Relaxed point defects in Ca3Si2O7 (Ima2)

Each is one defect in a periodic cell, named by the atoms that it adds and removes. Nearby atoms may have rearranged, and its site needn't be the most stable one. Unless it was free, the lattice is the bulk crystal's, which may come from another functional.

Ca in place of one O atom (Ca25O55Si16, charge +1, atomic moments summing to 0.4 μB), relaxed in r2SCAN:
96
Lattice="0 -10.1686 0 0 0 -11.4356 10.985 -2.5421 -5.7178" pbc="T T T"
Ca 10.98 -12.688 -16.987
O 10.062 -6.707 -15.265
O 10.582 -11.533 -14.885
Ca 8.808 -5.024 -14.572
Ca 8.782 -10.234 -14.518
Ca 5.497 -7.604 -13.766
Ca 5.504 -2.578 -13.761
O 10.065 -8.518 -13.301
O 3.516 -8.633 -13.079
O 7.48 -8.603 -13.095
O 3.503 -3.563 -13.067
O 7.488 -3.629 -13.124
O 10.135 -3.37 -13.006
O 8.69 -11.387 -12.436
Si 2.216 -7.941 -12.375
Si 8.75 -7.879 -12.409
O 2.111 -6.334 -12.428
O 8.894 -6.273 -12.435
Si 2.217 -2.836 -12.375
Si 8.654 -2.815 -12.371
O 2.147 -1.228 -12.419
O 5.462 -6.566 -11.691
O 5.5 -1.51 -11.703
Ca 3.736 -10.175 -11.196
Ca 7.246 -10.142 -11.196
Ca 7.241 -5.107 -11.182
Ca 3.652 -5.116 -11.138
O 2.018 -8.657 -10.941
O 8.982 -8.539 -10.94
O 1.977 -3.532 -10.938
Ca 10.932 -12.624 -10.811
O 8.796 -3.387 -10.834
O 5.488 -8.89 -10.204
Si 5.452 -7.266 -10.194
O 5.484 -3.796 -10.165
Si 5.464 -2.168 -10.19
O 0.944 -5.972 -9.553
O 10.083 -11.091 -9.472
O 10.059 -5.997 -9.505
O 4.159 -1.5 -9.455
O 6.723 -11.621 -9.407
O 4.15 -6.637 -9.423
O 6.754 -6.604 -9.436
O 0.597 -1.18 -9.406
Ca 2.166 -7.692 -8.866
Ca 8.655 -7.604 -8.789
Ca 2.266 -2.531 -8.847
Ca 8.516 -2.471 -8.671
Si 0.007 -5.074 -8.643
Si 10.95 -5.058 -8.576
Si 0.31 -10.169 -8.312
Ca 5.465 -10.123 -8.04
Ca 5.484 -5.123 -8.037
O 0.938 -4.172 -7.583
O 10.054 -4.107 -7.555
O 10.066 -9.238 -7.521
O 3.451 -9.152 -7.418
O 3.53 -4.074 -7.361
O 7.493 -9.157 -7.311
O 7.467 -4.095 -7.342
Si 2.145 -9.938 -6.814
O 2.145 -6.408 -6.721
O 8.9 -6.375 -6.692
Si 2.258 -4.803 -6.688
O 8.857 -11.48 -6.626
Si 8.772 -9.869 -6.597
Si 8.78 -4.769 -6.638
O 2.089 -1.412 -6.637
O 5.482 -11.212 -5.99
O 5.528 -6.174 -5.986
Ca 0.085 -7.08 -5.75
Ca 0.014 -2.899 -5.807
Ca 3.747 -7.697 -5.527
Ca 7.196 -2.571 -5.496
Ca 3.71 -2.525 -5.474
Ca 7.346 -7.598 -5.394
O 2.099 -9.335 -5.223
O 9.014 -9.188 -5.155
O 1.985 -4.152 -5.222
O 8.96 -4.037 -5.205
Si 5.546 -10.551 -4.476
O 5.528 -8.927 -4.453
Si 5.508 -5.472 -4.492
O 5.451 -3.844 -4.497
O 6.855 -11.234 -3.755
O 0.832 -1.544 -3.81
O 0.916 -6.677 -3.713
O 4.216 -6.162 -3.75
O 6.823 -6.066 -3.709
O 4.278 -1.076 -3.688
Ca 2.365 -5.103 -3.087
Ca 2.453 -10.216 -3.023
Si 0.013 -7.622 -2.807
O 0.928 -3.449 -1.882
O 0.923 -8.605 -1.837
Ca 0.015 -5.066 -0.071

Ca in place of one O atom (Ca25O55Si16, charge -1, atomic moments summing to 0.4 μB), loosely relaxed in r2SCAN:
96
Lattice="0 -10.1686 0 0 0 -11.4356 10.985 -2.5421 -5.7178" pbc="T T T"
O 9.438 -12.347 -15.278
O 10.125 -6.622 -15.284
Ca 8.796 -4.955 -14.563
Ca 8.83 -10.279 -14.496
Si 10.826 -12.342 -14.264
Ca 5.488 -7.601 -13.743
Ca 5.487 -2.567 -13.726
O 10.029 -8.465 -13.372
O 7.456 -8.603 -13.123
O 7.425 -3.65 -13.058
O 3.51 -8.628 -13.042
O 3.491 -3.56 -13.01
O 10.103 -3.355 -13.048
O 8.64 -11.422 -12.375
Si 2.209 -7.917 -12.356
Si 8.727 -7.876 -12.434
O 2.095 -6.308 -12.438
O 8.812 -6.266 -12.442
Si 8.642 -2.853 -12.356
Si 2.198 -2.828 -12.351
O 2.11 -1.222 -12.398
O 5.396 -6.564 -11.668
O 5.41 -1.489 -11.698
Ca 10.937 -5.592 -11.472
Ca 7.169 -10.141 -11.267
Ca 7.199 -5.108 -11.167
Ca 3.646 -10.157 -11.106
O 8.892 -8.58 -10.972
Ca 3.568 -5.118 -11.039
O 2.001 -8.578 -10.906
O 1.922 -3.479 -10.901
O 8.832 -3.449 -10.834
O 5.447 -8.903 -10.201
Si 5.408 -7.28 -10.178
O 5.444 -3.796 -10.184
Si 5.432 -2.169 -10.197
O 0.962 -5.96 -9.557
O 6.722 -11.64 -9.455
O 10.145 -11.146 -9.498
O 10.039 -6.023 -9.456
O 4.126 -6.649 -9.385
O 6.73 -6.633 -9.444
O 4.153 -1.503 -9.425
O 0.827 -0.673 -9.407
Ca 8.633 -7.663 -8.843
Ca 2.176 -2.344 -8.793
Ca 2.125 -7.76 -8.745
Si 0.037 -5.031 -8.66
Ca 8.537 -2.495 -8.727
Si 10.95 -5.051 -8.587
Ca 5.513 -10.187 -7.985
Ca 5.479 -5.148 -8.033
O 10.087 -9.257 -7.573
O 0.988 -4.116 -7.626
O 10.042 -4.142 -7.551
O 7.467 -4.155 -7.472
O 3.568 -4.07 -7.41
O 7.518 -9.179 -7.328
O 3.661 -9.069 -7.309
O 8.868 -6.487 -6.806
O 8.9 -11.5 -6.714
Si 2.316 -9.867 -6.711
O 2.199 -6.366 -6.72
Si 8.718 -4.881 -6.743
Si 2.29 -4.756 -6.695
O 2.468 -1.34 -6.706
Si 8.807 -9.894 -6.642
O 5.685 -11.218 -5.91
O 5.6 -6.134 -5.944
Ca 0.104 -6.942 -5.767
Ca 10.908 -2.636 -5.686
Ca 3.782 -7.631 -5.469
Ca 3.915 -2.565 -5.549
Ca 7.361 -7.636 -5.379
Ca 0.054 -10.05 -5.291
O 8.905 -4.293 -5.278
O 9.051 -9.234 -5.186
O 2.131 -4.075 -5.222
Ca 7.517 -2.485 -5.19
O 2.284 -9.332 -5.072
Si 5.559 -10.534 -4.416
O 5.519 -8.906 -4.419
Si 5.6 -5.449 -4.444
O 5.62 -3.825 -4.425
O 0.797 -1.52 -3.822
O 0.988 -6.713 -3.704
O 4.273 -6.086 -3.711
O 6.869 -6.125 -3.659
O 4.267 -1.11 -3.716
O 6.801 -11.142 -3.556
Ca 2.377 -5.073 -3.097
Ca 2.464 -10.237 -3.009
Si 0.052 -7.663 -2.839
O 0.937 -3.441 -1.89
O 0.932 -8.616 -1.812
Ca 0.001 -5.077 -0.088

Ca in place of one O atom (Ca25O55Si16, charge -3, atomic moments summing to 0.4 μB), loosely relaxed in r2SCAN:
96
Lattice="0 -10.1686 0 0 0 -11.4356 10.985 -2.5421 -5.7178" pbc="T T T"
O 10.025 -11.796 -15.18
O 9.922 -6.762 -15.194
Ca 8.465 -10.209 -14.588
Ca 8.719 -4.945 -14.473
Si 10.924 -7.616 -14.274
Si 10.961 -2.542 -14.286
Ca 5.488 -7.844 -13.859
Ca 5.5 -2.715 -13.819
O 10.062 -8.6 -13.255
O 10.105 -3.451 -13.171
O 7.527 -8.55 -12.966
O 3.418 -8.547 -12.997
O 3.488 -3.602 -12.971
O 7.532 -3.587 -12.971
O 8.87 -11.396 -12.359
O 2.011 -6.295 -12.362
O 8.97 -6.29 -12.35
O 2.144 -1.222 -12.367
Si 2.122 -7.908 -12.298
Si 8.834 -7.897 -12.298
Si 2.232 -2.822 -12.295
Si 8.789 -2.833 -12.277
O 5.501 -1.545 -11.832
O 5.488 -6.59 -11.697
Ca 10.832 -10.248 -11.518
Ca 0.127 -5.102 -11.483
Ca 3.784 -10.14 -11.307
Ca 7.2 -10.144 -11.286
Ca 3.704 -5.145 -11.169
Ca 7.291 -5.141 -11.172
O 9.052 -8.605 -10.856
O 1.98 -3.534 -10.863
O 1.939 -8.605 -10.847
O 9.014 -3.533 -10.839
Si 5.492 -2.244 -10.355
O 5.491 -3.867 -10.332
O 5.493 -8.902 -10.236
Si 5.493 -7.277 -10.198
O 4.162 -1.559 -9.658
O 6.814 -11.732 -9.644
O 10.065 -11.079 -9.5
O 0.955 -5.897 -9.456
O 0.804 -1.008 -9.482
O 4.202 -6.623 -9.423
O 6.789 -6.621 -9.433
O 10.115 -5.964 -9.433
Ca 2.295 -7.575 -8.764
Ca 8.689 -7.574 -8.767
Ca 2.335 -2.534 -8.799
Ca 8.654 -2.525 -8.786
Ca 5.481 -10.774 -8.014
Ca 5.488 -4.906 -7.961
O 0.936 -9.212 -7.62
O 10.1 -9.184 -7.633
O 3.332 -4.26 -7.463
O 7.632 -4.257 -7.478
O 0.769 -4.067 -7.513
O 10.18 -4.069 -7.471
O 3.471 -9.107 -7.237
O 7.55 -9.09 -7.234
O 8.887 -11.446 -6.71
O 1.844 -6.408 -6.674
O 9.12 -6.408 -6.674
Si 2.06 -4.806 -6.655
O 2.124 -1.298 -6.712
Si 2.166 -9.857 -6.61
Si 8.861 -9.834 -6.616
Si 8.884 -4.81 -6.642
Ca 5.51 -8.574 -6.232
O 5.516 -6.289 -5.891
O 5.489 -10.811 -5.761
Ca 10.951 -12.667 -5.718
Ca 0.043 -2.48 -5.693
Ca 3.882 -2.508 -5.597
Ca 7.107 -2.488 -5.591
O 1.694 -9.228 -5.203
O 9.332 -9.21 -5.205
O 1.992 -4.112 -5.197
O 8.925 -4.121 -5.184
Ca 3.014 -7.398 -4.957
Ca 7.96 -7.392 -4.95
O 5.496 -3.905 -4.559
Si 5.502 -5.513 -4.433
Si 5.485 -10.372 -4.05
O 1.059 -6.79 -3.75
O 0.958 -1.584 -3.747
O 6.785 -11.517 -3.64
O 4.185 -6.028 -3.6
O 6.803 -6.023 -3.573
O 4.193 -1.365 -3.65
Ca 2.527 -10.212 -3.133
Ca 2.287 -4.954 -3.056
Si 0.025 -7.651 -2.869
Si 0.054 -2.484 -2.813
O 0.852 -8.587 -1.771
O 0.943 -3.454 -1.787

Si in place of one O atom (Ca24O55Si17, charge +2), loosely relaxed in r2SCAN:
96
Lattice="0 -10.1686 0 0 0 -11.4356 10.985 -2.5421 -5.7178" pbc="T T T"
O 10.044 -6.718 -15.226
O 10.602 -11.455 -14.831
Ca 8.759 -10.18 -14.562
Ca 8.699 -5.102 -14.495
Ca 5.509 -7.613 -13.758
Ca 5.503 -2.596 -13.734
O 10.104 -8.563 -13.277
O 10.057 -3.446 -13.288
O 3.532 -8.609 -13.06
O 7.517 -8.59 -13.086
O 3.491 -3.579 -13.115
O 7.517 -3.588 -12.91
O 8.772 -11.33 -12.462
O 2.085 -6.315 -12.454
Si 2.21 -2.803 -12.472
O 2.169 -1.194 -12.49
Si 2.238 -7.916 -12.356
Si 8.805 -7.921 -12.365
O 8.941 -6.309 -12.374
Si 8.804 -2.757 -12.403
O 5.505 -6.533 -11.695
O 5.463 -1.501 -11.708
Ca 0.041 -10.078 -11.271
Ca 7.192 -10.123 -11.263
Ca 3.669 -5.078 -11.198
Ca 3.681 -10.197 -11.142
Ca 7.309 -5.121 -11.125
O 1.903 -3.505 -11.046
O 2.037 -8.604 -10.913
O 9.029 -8.633 -10.918
O 9.114 -3.269 -10.792
Si 10.725 -2.495 -10.552
O 5.459 -8.879 -10.219
Si 5.466 -7.253 -10.207
O 5.553 -3.796 -10.159
Si 5.485 -2.17 -10.203
O 9.97 -5.836 -9.566
O 6.755 -11.599 -9.458
O 0.963 -5.944 -9.547
O 10.202 -11.471 -9.378
O 4.166 -6.601 -9.449
O 6.773 -6.626 -9.424
O 4.186 -1.543 -9.43
O 0.953 -0.93 -9.435
Ca 2.231 -7.648 -8.86
Ca 2.295 -2.593 -8.871
Ca 8.695 -7.601 -8.813
Si 0.009 -5.083 -8.617
Si 10.836 -4.926 -8.599
Ca 8.392 -2.525 -8.54
Si 0.308 -10.131 -8.307
Ca 5.439 -10.137 -8.033
Ca 5.476 -5.144 -8.029
O 9.997 -9.363 -7.665
O 0.928 -4.159 -7.576
O 10.015 -4.074 -7.464
O 3.381 -9.223 -7.423
O 7.463 -9.152 -7.319
O 3.511 -4.14 -7.346
O 7.446 -4.147 -7.23
Si 2.095 -9.978 -6.698
O 2.069 -6.429 -6.7
O 8.949 -6.391 -6.662
Si 2.214 -4.821 -6.66
O 8.806 -11.503 -6.603
Si 8.74 -9.891 -6.636
O 2.109 -1.45 -6.636
Si 8.782 -4.792 -6.536
O 5.519 -11.246 -5.985
O 5.519 -6.193 -5.987
Ca 0.051 -7.441 -5.87
Ca 0.057 -2.769 -5.894
Ca 3.747 -7.701 -5.556
Ca 3.761 -2.579 -5.518
Ca 7.325 -7.621 -5.418
Ca 7.218 -2.599 -5.406
O 2.107 -9.278 -5.187
O 9.057 -9.181 -5.222
O 1.953 -4.126 -5.209
O 8.984 -4.074 -5.1
Si 5.532 -10.573 -4.476
O 5.511 -8.947 -4.457
Si 5.476 -5.5 -4.49
O 5.465 -3.871 -4.468
O 0.846 -6.825 -3.824
O 4.171 -6.179 -3.763
O 0.502 -1.172 -3.828
O 6.835 -11.236 -3.715
O 6.778 -6.112 -3.699
O 4.254 -1.11 -3.713
Ca 2.283 -5.158 -3.136
Ca 2.485 -10.143 -3.046
Si 0.034 -7.75 -2.832
O 0.963 -3.304 -2.098
O 0.95 -8.618 -1.788
Ca 0.002 -5.068 -0.047

Si in place of one O atom (Ca24O55Si17, charge +4), loosely relaxed in r2SCAN:
96
Lattice="0 -10.1686 0 0 0 -11.4356 10.985 -2.5421 -5.7178" pbc="T T T"
O 10.057 -6.674 -15.252
O 10.515 -11.542 -15.037
Ca 8.789 -10.153 -14.606
Ca 8.697 -5.095 -14.52
Si 10.975 -7.608 -14.359
Ca 5.504 -7.606 -13.751
Ca 5.508 -2.577 -13.724
O 10.1 -3.44 -13.406
O 10.05 -8.517 -13.309
O 7.482 -8.609 -13.095
O 3.511 -3.584 -13.111
O 3.562 -8.613 -12.988
O 7.597 -3.46 -12.769
O 2.077 -6.315 -12.462
Si 8.96 -2.694 -12.454
O 9.03 -11.269 -12.396
Si 8.748 -7.892 -12.394
O 8.876 -6.28 -12.401
Si 2.242 -2.836 -12.427
O 2.183 -1.226 -12.442
Si 2.266 -7.903 -12.303
O 5.489 -6.57 -11.672
O 5.405 -1.485 -11.693
Ca 10.936 -9.792 -11.574
Ca 0.007 -10.098 -11.406
Ca 7.161 -10.126 -11.29
Ca 3.681 -5.115 -11.187
Ca 7.231 -5.136 -11.166
Ca 3.638 -10.207 -11.028
O 1.951 -3.556 -11.016
O 2.043 -8.579 -10.867
O 8.998 -8.58 -10.932
O 9.601 -3.222 -10.94
Si 10.922 -12.694 -10.269
O 5.457 -8.896 -10.15
Si 5.462 -7.27 -10.171
O 5.541 -3.793 -10.166
Si 5.475 -2.165 -10.194
O 10.004 -5.795 -9.563
O 0.992 -0.995 -9.618
O 6.787 -11.612 -9.5
O 0.929 -5.968 -9.545
O 10.302 -11.478 -9.378
O 4.168 -6.616 -9.404
O 6.766 -6.601 -9.42
O 4.208 -1.55 -9.35
Ca 2.295 -2.661 -8.899
Ca 2.225 -7.6 -8.833
Ca 8.667 -7.572 -8.817
Si 0.28 -10.192 -8.562
Si 10.868 -4.962 -8.535
Ca 8.377 -2.504 -8.525
Ca 5.455 -10.128 -8.015
Ca 5.478 -5.127 -8.021
O 10.034 -9.352 -7.695
O 0.919 -4.177 -7.579
O 10.022 -4.05 -7.475
O 7.485 -9.154 -7.352
O 3.495 -4.153 -7.338
O 7.451 -4.119 -7.237
O 3.226 -9.234 -7.13
Si 1.885 -10.098 -6.898
Si 8.762 -9.877 -6.66
O 2.049 -6.444 -6.681
O 8.95 -6.379 -6.694
Si 2.198 -4.832 -6.655
O 8.844 -11.492 -6.641
O 1.996 -1.511 -6.611
Si 8.775 -4.786 -6.544
O 5.543 -11.243 -5.999
O 5.504 -6.18 -5.971
Ca 0.007 -2.856 -5.904
O 1.102 -9.469 -5.453
Ca 3.749 -7.608 -5.521
Ca 3.778 -2.597 -5.541
Ca 7.326 -7.607 -5.433
Ca 7.238 -2.572 -5.384
O 9.066 -9.159 -5.252
O 1.933 -4.141 -5.204
O 8.983 -4.063 -5.117
Si 5.533 -10.563 -4.495
O 5.447 -8.938 -4.484
Si 5.49 -5.479 -4.471
O 5.487 -3.852 -4.446
O 0.964 -6.899 -3.838
O 4.237 -1.107 -3.764
O 6.828 -11.193 -3.694
O 4.185 -6.164 -3.745
O 6.786 -6.108 -3.69
O 0.655 -1.183 -3.704
Ca 2.32 -5.137 -3.121
Ca 2.62 -10.206 -2.835
Si 0.121 -7.724 -2.791
O 0.965 -3.343 -2.028
O 0.994 -8.646 -1.769
Ca 0.01 -5.062 -0.047

Si in place of one O atom (Ca24O55Si17, charge +6), loosely relaxed in r2SCAN:
96
Lattice="0 -10.1686 0 0 0 -11.4356 10.985 -2.5421 -5.7178" pbc="T T T"
O 10.243 -11.967 -15.393
O 10.102 -6.566 -15.266
Ca 8.805 -10.153 -14.668
Ca 8.615 -5.097 -14.538
Si 10.971 -7.537 -14.371
Ca 5.496 -7.661 -13.764
Ca 5.54 -2.569 -13.709
O 10.036 -8.468 -13.351
O 10.041 -3.441 -13.336
O 7.473 -8.683 -13.161
O 3.476 -3.527 -13.155
O 3.55 -8.659 -12.926
O 7.537 -3.501 -12.715
O 2.058 -6.364 -12.452
O 8.987 -11.317 -12.395
Si 8.695 -7.917 -12.449
O 8.78 -6.301 -12.438
Si 2.214 -2.853 -12.396
Si 8.876 -2.732 -12.367
Si 2.232 -7.953 -12.267
O 2.065 -1.243 -12.313
O 5.522 -6.623 -11.694
O 5.389 -1.471 -11.713
Ca 10.91 -9.762 -11.627
Ca 10.776 -5.607 -11.553
Ca 7.157 -10.136 -11.307
Ca 3.738 -5.139 -11.304
Ca 7.184 -5.164 -11.154
Ca 3.719 -10.146 -11.041
O 8.981 -8.583 -10.985
O 1.991 -3.589 -10.982
O 9.601 -3.336 -10.913
O 1.97 -8.638 -10.826
Si 5.481 -7.269 -10.171
O 5.481 -3.797 -10.199
Si 5.47 -2.17 -10.224
O 5.479 -8.892 -10.114
O 10.512 -11.583 -9.554
O 0.901 -5.923 -9.55
O 6.803 -11.65 -9.543
O 4.189 -6.552 -9.461
O 10.004 -5.965 -9.514
O 6.764 -6.589 -9.406
O 4.214 -1.526 -9.369
Ca 2.434 -2.781 -8.973
Ca 2.283 -7.432 -8.871
Ca 8.608 -7.66 -8.834
Ca 8.401 -2.566 -8.606
Si -0.001 -10.027 -8.452
Si 10.833 -5.102 -8.488
O 1.475 -0.714 -8.249
Ca 5.521 -10.171 -8.015
Ca 5.476 -5.115 -8.023
O 10.07 -9.44 -7.867
O 0.927 -4.106 -7.578
O 0.695 -8.783 -7.544
O 9.962 -4.13 -7.517
O 7.531 -9.23 -7.378
O 7.421 -4.11 -7.252
O 3.501 -4.031 -7.299
O 3.366 -9.201 -7.124
Si 1.931 -9.803 -7.044
O 8.926 -11.55 -6.751
Si 8.848 -9.933 -6.751
O 2.098 -6.352 -6.662
O 8.886 -6.438 -6.729
Si 8.71 -4.847 -6.572
Si 2.204 -4.748 -6.635
O 5.53 -11.291 -5.989
O 5.508 -6.157 -5.96
Ca 10.917 -2.548 -5.935
Ca 10.979 -7.616 -5.785
O 1.349 -10.179 -5.541
Ca 7.313 -7.685 -5.48
Ca 3.761 -7.54 -5.459
Ca 3.952 -2.73 -5.379
Ca 7.344 -2.541 -5.388
O 9.167 -9.218 -5.339
O 8.996 -4.138 -5.152
O 1.918 -4.017 -5.201
Si 0.032 -0.216 -4.589
Si 5.54 -10.569 -4.501
O 5.42 -8.95 -4.507
Si 5.554 -5.504 -4.443
O 5.643 -3.875 -4.377
O 1.122 -7.022 -3.932
O 6.86 -11.167 -3.719
O 6.813 -6.224 -3.698
O 4.213 -6.103 -3.705
O 4.267 -1.133 -3.741
O 0.668 -1.368 -3.642
Ca 2.296 -5.159 -3.111
Si 0.215 -7.802 -2.896
Ca 2.642 -10.299 -2.766
O 0.913 -3.437 -1.916
O 1.013 -8.703 -1.797

Si in place of one O atom (Ca24O55Si17, charge -2), loosely relaxed in r2SCAN:
96
Lattice="0 -10.1686 0 0 0 -11.4356 10.985 -2.5421 -5.7178" pbc="T T T"
O 9.655 -12.158 -15.493
O 10.122 -6.656 -15.243
Ca 8.549 -5.23 -14.57
Ca 8.868 -10.292 -14.441
Si 10.704 -2.646 -14.408
Ca 5.472 -7.659 -13.744
Ca 5.581 -2.508 -13.685
O 9.749 -3.728 -13.458
O 10.021 -8.417 -13.251
O 7.434 -8.704 -13.1
O 3.515 -8.65 -12.96
O 7.265 -3.846 -12.988
O 3.537 -3.541 -13.017
O 8.249 -11.607 -12.626
O 8.654 -6.302 -12.469
Si 8.572 -2.992 -12.459
Si 8.649 -7.885 -12.412
O 2.145 -6.324 -12.355
O 2.14 -1.237 -12.352
Si 2.21 -7.932 -12.303
Si 2.237 -2.843 -12.327
O 5.468 -6.618 -11.645
O 5.387 -1.485 -11.636
Ca 0.048 -5.074 -11.439
Ca 7.254 -10.219 -11.204
Ca 3.7 -5.117 -11.113
Ca 7.271 -5.15 -11.085
Ca 3.663 -10.174 -11.049
O 8.929 -3.534 -10.962
O 1.946 -8.615 -10.861
O 8.875 -8.526 -10.936
O 2.017 -3.538 -10.885
Si 5.471 -2.187 -10.153
O 5.48 -8.922 -10.147
Si 5.467 -7.297 -10.143
O 5.454 -3.813 -10.147
O 0.754 -0.995 -9.571
O 10.024 -10.867 -9.468
O 10.115 -5.99 -9.528
O 6.799 -11.713 -9.437
O 6.762 -6.656 -9.365
O 4.183 -6.619 -9.383
O 0.948 -5.938 -9.434
O 4.209 -1.52 -9.347
Ca 8.772 -2.49 -8.882
Ca 8.712 -7.631 -8.813
Ca 2.254 -2.454 -8.79
Ca 2.231 -7.642 -8.711
Si 0.021 -4.998 -8.543
Ca 5.542 -10.198 -7.995
Ca 5.494 -5.071 -8.037
O 10.089 -4.181 -7.5
O 0.928 -4.062 -7.487
O 7.527 -4.117 -7.539
O 3.593 -9.158 -7.416
O 10.155 -9.183 -7.419
O 3.55 -3.997 -7.365
O 7.552 -9.18 -7.344
Si 0.34 -9.022 -7.002
O 8.943 -11.485 -6.765
O 8.87 -6.473 -6.799
Si 8.72 -4.865 -6.732
O 2.343 -1.369 -6.701
Si 2.332 -9.888 -6.562
Si 8.829 -9.885 -6.614
O 2.202 -6.257 -6.61
Si 2.275 -4.655 -6.608
O 5.566 -6.126 -6.006
O 5.624 -11.22 -5.935
Ca 0.112 -2.041 -5.791
Ca 0.068 -6.808 -5.564
Ca 7.324 -7.664 -5.458
Ca 3.795 -7.629 -5.546
Ca 3.871 -2.509 -5.463
Ca 7.525 -2.466 -5.297
O 8.782 -4.325 -5.232
O 8.985 -9.252 -5.133
O 2.112 -4.005 -5.137
O 2.628 -9.412 -5.017
Si 5.526 -5.483 -4.487
Si 5.58 -10.534 -4.433
O 5.563 -8.908 -4.447
O 5.596 -3.862 -4.433
O 4.205 -6.128 -3.758
O 6.874 -11.158 -3.667
O 6.732 -6.272 -3.717
O 0.896 -1.519 -3.693
O 1.005 -6.609 -3.576
O 4.331 -1.087 -3.643
Ca 2.417 -5.019 -3.066
Ca 2.442 -10.216 -3.01
Si 0.035 -7.582 -2.772
Si 0.018 -2.545 -2.85
O 0.937 -8.592 -1.808
O 0.954 -3.482 -1.824
Ca 0.037 -0.059 -0.105

Si in place of one O atom (Ca24O55Si17, charge +3, atomic moments summing to 0.5 μB), loosely relaxed in r2SCAN:
96
Lattice="0 -10.1686 0 0 0 -11.4356 10.985 -2.5421 -5.7178" pbc="T T T"
O 10.045 -6.683 -15.242
O 10.554 -11.501 -14.918
Ca 8.771 -10.171 -14.588
Ca 8.684 -5.082 -14.516
Si 10.975 -7.608 -14.351
Ca 5.502 -7.606 -13.748
Ca 5.518 -2.583 -13.725
O 10.057 -8.528 -13.302
O 10.069 -3.455 -13.324
O 7.484 -8.61 -13.095
O 3.506 -3.565 -13.1
O 3.543 -8.61 -13.026
O 7.553 -3.507 -12.819
O 2.079 -6.307 -12.458
O 2.163 -1.202 -12.451
O 8.926 -11.298 -12.402
Si 8.755 -7.899 -12.391
O 8.879 -6.289 -12.399
Si 2.223 -2.813 -12.441
Si 8.89 -2.732 -12.371
Si 2.247 -7.903 -12.333
O 5.502 -6.547 -11.679
O 5.43 -1.489 -11.693
Ca 10.939 -9.852 -11.579
Ca 0.027 -10.093 -11.32
Ca 7.174 -10.129 -11.272
Ca 3.679 -5.096 -11.19
Ca 3.66 -10.195 -11.083
Ca 7.276 -5.114 -11.126
O 1.925 -3.526 -11.024
O 2.032 -8.587 -10.895
O 8.997 -8.596 -10.934
O 9.336 -3.26 -10.808
Si 10.969 -12.688 -10.496
O 5.453 -8.885 -10.178
Si 5.461 -7.258 -10.186
O 5.535 -3.79 -10.156
Si 5.483 -2.162 -10.188
O 9.994 -5.837 -9.565
O 6.78 -11.608 -9.473
O 10.359 -11.468 -9.504
O 0.937 -5.957 -9.541
O 0.99 -0.942 -9.483
O 4.162 -6.608 -9.424
O 6.762 -6.611 -9.412
O 4.201 -1.535 -9.38
Ca 2.299 -2.627 -8.878
Ca 2.225 -7.62 -8.845
Ca 8.673 -7.586 -8.818
Si 10.861 -4.949 -8.583
Ca 8.451 -2.517 -8.606
Si 0.275 -10.159 -8.4
Ca 5.438 -10.126 -8.019
Ca 5.477 -5.134 -8.017
O 10.009 -9.386 -7.74
O 0.913 -4.167 -7.574
O 10.034 -4.063 -7.482
O 7.477 -9.164 -7.345
O 3.492 -4.156 -7.344
O 7.464 -4.121 -7.265
O 3.293 -9.213 -7.21
Si 1.969 -10.046 -6.758
O 8.842 -11.512 -6.658
Si 8.764 -9.899 -6.68
O 2.041 -6.443 -6.688
O 8.943 -6.383 -6.682
Si 2.193 -4.831 -6.657
Si 8.785 -4.784 -6.558
O 2.074 -1.49 -6.626
O 5.519 -11.243 -5.997
O 5.476 -6.21 -5.977
Ca 0.005 -2.807 -5.904
Ca 3.683 -7.654 -5.475
Ca 3.774 -2.607 -5.527
Ca 7.314 -7.626 -5.442
Ca 7.224 -2.576 -5.435
O 9.076 -9.185 -5.267
O 1.588 -9.424 -5.167
O 1.943 -4.131 -5.208
O 8.985 -4.056 -5.127
Si 5.522 -10.574 -4.488
O 5.449 -8.948 -4.469
Si 5.482 -5.499 -4.485
O 5.488 -3.871 -4.47
O 0.943 -6.831 -3.846
O 0.602 -1.205 -3.793
O 6.829 -11.214 -3.717
O 4.181 -6.163 -3.734
O 6.784 -6.123 -3.708
O 4.236 -1.119 -3.743
Ca 2.311 -5.123 -3.121
Ca 2.549 -10.191 -2.925
Si 0.111 -7.738 -2.856
O 0.971 -3.32 -2.062
O 0.974 -8.63 -1.794
Ca 0.004 -5.062 -0.042
